Relaxed crystal structures

Ag5AlS4 (I-4), relaxed in r2SCAN+rVV10:
{"group": "I-4", "cell": {"a": 6.771, "c": 8.481}, "sites": [["Ag", "2a", 0, 0, 0], ["Ag", "8g", 0.0453, 0.2131, 0.6943], ["Al", "2c", 0, 0.5, 0.25], ["S", "8g", 0.1903, 0.3007, 0.4017]]}

Ag5AlS4 (P21), relaxed in r2SCAN+rVV10:
{"group": "P2_1", "cell": {"a": 5.546, "b": 5.991, "c": 11.766, "beta": 95.4}, "sites": [["Al", "2a", 0.2129, 0, 0.2559], ["S", "2a", 0.4269, 0.2603, 0.362], ["S", "2a", 0.0287, 0.7573, 0.3665], ["S", "2a", 0.4809, 0.8034, 0.1598], ["S", "2a", -0.0361, 0.168, 0.1188], ["Ag", "2a", 0.7599, 0.4505, 0.2392], ["Ag", "2a", 0.4492, 1.181, 0.5811], ["Ag", "2a", 0.8233, 1.0904, 0.4365], ["Ag", "2a", 0.3761, 0.1081, 1.0098], ["Ag", "2a", 0.8203, 0.0157, -0.101]]}

Ag5AlS4 (Cc), relaxed in r2SCAN+rVV10:
{"group": "Cc", "cell": {"a": 10.498, "b": 10.345, "c": 7.24, "beta": 85.8}, "sites": [["Al", "4a", 0.4375, 0.3322, 0.1875], ["S", "4a", 0.3616, 0.158, 0.0316], ["S", "4a", 0.6215, 0.3902, 0.0355], ["S", "4a", 0.4704, 0.2542, 0.4715], ["S", "4a", 0.286, 0.4869, 0.236], ["Ag", "4a", 0.4272, 0.0152, 0.2974], ["Ag", "4a", 0.7803, 0.2559, 0.2181], ["Ag", "4a", 0.6151, 0.3814, 0.6837], ["Ag", "4a", 0.1415, 0.3909, 1.0216], ["Ag", "4a", 0.6252, 0.1551, 0.9187]]}

Ag5AlS4 (P-421m), relaxed in r2SCAN+rVV10:
{"group": "P-42_1m", "cell": {"a": 6.855, "c": 8.615}, "sites": [["Ag", "2a", 0, 0, 0], ["Ag", "8f", 0.0098, 0.2042, 0.7062], ["Al", "2c", 0, 0.5, 0.2583], ["S", "4e", 0.8006, 0.3006, 0.1158], ["S", "4e", 0.3114, 0.8114, 0.5872]]}

Ag5AlS4 (P21), relaxed in r2SCAN+rVV10:
{"group": "P2_1", "cell": {"a": 8.335, "b": 6.893, "c": 7.025, "beta": 89.28}, "sites": [["Al", "2a", 0.7905, 0.03, 0.7852], ["S", "2a", 0.7434, 0.3541, 0.7954], ["S", "2a", 0.8021, 0.9424, 0.0943], ["S", "2a", 1.0247, 0.9422, 0.6533], ["S", "2a", 0.5887, 0.8751, 0.6314], ["Ag", "2a", 0.4079, 0.7857, 0.8917], ["Ag", "2a", 1.0074, 1.0829, 0.3188], ["Ag", "2a", 0.5473, 0.895, 0.2536], ["Ag", "2a", 0.3164, 0.0604, 0.5503], ["Ag", "2a", 0.1715, 0.0857, -0.0586]]}

Ag5AlS4 (P212121), relaxed in r2SCAN+rVV10:
{"group": "P2_12_12_1", "cell": {"a": 14.705, "b": 7.848, "c": 6.892}, "sites": [["Al", "4a", 0.1063, 0.2563, 0.5974], ["S", "4a", 0.0823, 0.2448, -0.0821], ["S", "4a", 0.4696, 0.2394, 0.5555], ["S", "4a", 0.1762, 0.0344, 0.4559], ["S", "4a", 0.1821, 0.495, 0.5028], ["Ag", "4a", 0.0863, 0.7694, 0.532], ["Ag", "4a", 0.3433, 0.0643, 0.434], ["Ag", "4a", 0.3471, 0.4293, 0.3856], ["Ag", "4a", 0.9549, -0.0122, 0.2656], ["Ag", "4a", 0.2178, 0.2337, 0.1603]]}

Ag5AlS4 (P21), relaxed in r2SCAN+rVV10:
{"group": "P2_1", "cell": {"a": 9.762, "b": 6.259, "c": 6.463, "beta": 94.19}, "sites": [["Al", "2a", 0.0147, 0.02, 0.8574], ["S", "2a", 0.0001, 0.3844, 0.8198], ["S", "2a", 0.2292, 0.9407, 0.7828], ["S", "2a", 0.8168, 0.9163, 0.6848], ["S", "2a", 0.4822, 0.4313, 0.7851], ["Ag", "2a", 0.6883, 1.1911, 0.8785], ["Ag", "2a", 0.2102, 1.0131, 0.4046], ["Ag", "2a", 0.777, 1.0404, 0.3001], ["Ag", "2a", 0.5006, 0.1853, 0.4962], ["Ag", "2a", 0.3364, 0.2254, 0.0585]]}

Na5AlS4 (Pmc21), no spin, relaxed in r2SCAN+rVV10:
{"group": "Pmc2_1", "cell": {"a": 9.042, "b": 7.371, "c": 6.613}, "sites": [["Na", "2a", 0, 0.0947, 0], ["Na", "4c", 0.1773, 0.4741, 0.3663], ["Na", "4c", 0.2931, 0.1407, 0.672], ["Al", "2b", 0.5, 0.3446, 0.1594], ["S", "2a", 0, 0.2752, 0.6284], ["S", "2b", 0.5, 0.3747, 0.5108], ["S", "4c", 0.2857, 0.2162, 0.0842]]}

Ag5AlS4 (Pc), relaxed in r2SCAN+rVV10:
{"group": "Pn", "cell": {"a": 6.447, "b": 6.417, "c": 9.559, "beta": 88.09}, "sites": [["Al", "2a", 0.125, 0.6378, 0], ["S", "2a", 0.9638, 0.7566, 0.1957], ["S", "2a", 0.9698, 0.7292, 0.7988], ["S", "2a", 0.4657, 0.7125, -0.0157], ["S", "2a", 0.0738, 0.2867, -0.0063], ["Ag", "2a", 0.4103, 0.099, 0.0375], ["Ag", "2a", 0.6929, 0.412, 0.8745], ["Ag", "2a", 0.669, 0.9692, 0.8006], ["Ag", "2a", 0.7878, 0.2399, 0.159], ["Ag", "2a", 0.5597, 0.7668, 0.2326]]}

Ag5AlS4 (P21), relaxed in r2SCAN+rVV10:
{"group": "P2_1", "cell": {"a": 6.443, "b": 9.529, "c": 6.689, "beta": 90.87}, "sites": [["Al", "2a", 0.664, 0.25, 0.3374], ["S", "2a", 0.3222, 0.2156, 0.273], ["S", "2a", 0.7686, 0.2599, 0.6599], ["S", "2a", 0.7768, 0.4393, 0.1673], ["S", "2a", 0.8286, 0.0566, 0.2198], ["Ag", "2a", 0.2377, 0.3833, 0.5309], ["Ag", "2a", 0.1732, 0.4181, 0.0922], ["Ag", "2a", 0.4961, 0.1063, -0.2344], ["Ag", "2a", 0.545, 0.44, 0.8381], ["Ag", "2a", -0.0952, 0.589, 0.4574]]}

Ag5AlS4 (P-421c), relaxed in r2SCAN+rVV10:
{"group": "P-42_1c", "cell": {"a": 7.975, "c": 6.12}, "sites": [["Al", "2a", 0, 0, 0], ["Ag", "2b", 0, 0, 0.5], ["Ag", "8e", 0.1486, 0.6111, -0.0092], ["S", "8e", 0.0738, 0.2293, 0.2]]}

Ag5AlS4 (Ama2), relaxed in r2SCAN+rVV10:
{"group": "Ama2", "cell": {"a": 9.846, "b": 9.642, "c": 8.379}, "sites": [["Ag", "4a", 0, 0, 0], ["Ag", "8c", 0.0894, 0.8777, 0.2996], ["Ag", "8c", 0.1102, 0.091, 0.6915], ["Al", "4b", 0.25, 0.2464, 0.2421], ["S", "4b", 0.25, 0.4479, 0.3809], ["S", "4b", 0.25, 0.0556, 0.3998], ["S", "8c", 0.0583, 0.2458, 0.0907]]}

Ag5AlS4 (P21), relaxed in r2SCAN+rVV10:
{"group": "P2_1", "cell": {"a": 7.231, "b": 7.93, "c": 6.809, "beta": 87.43}, "sites": [["Al", "2a", 0.6925, 0.25, 0.3517], ["S", "2a", 0.6533, 0.2642, 0.6783], ["S", "2a", 0.4186, 0.2421, 0.2053], ["S", "2a", 0.863, 0.0272, 0.2416], ["S", "2a", 0.8592, 0.4674, 0.2179], ["Ag", "2a", 0.698, 0.7482, 0.2559], ["Ag", "2a", 0.1786, 0.066, 0.3937], ["Ag", "2a", 0.1765, 0.4409, 0.3724], ["Ag", "2a", 0.91, 0.2325, 0.924], ["Ag", "2a", 0.5428, 0.0141, 0.975]]}
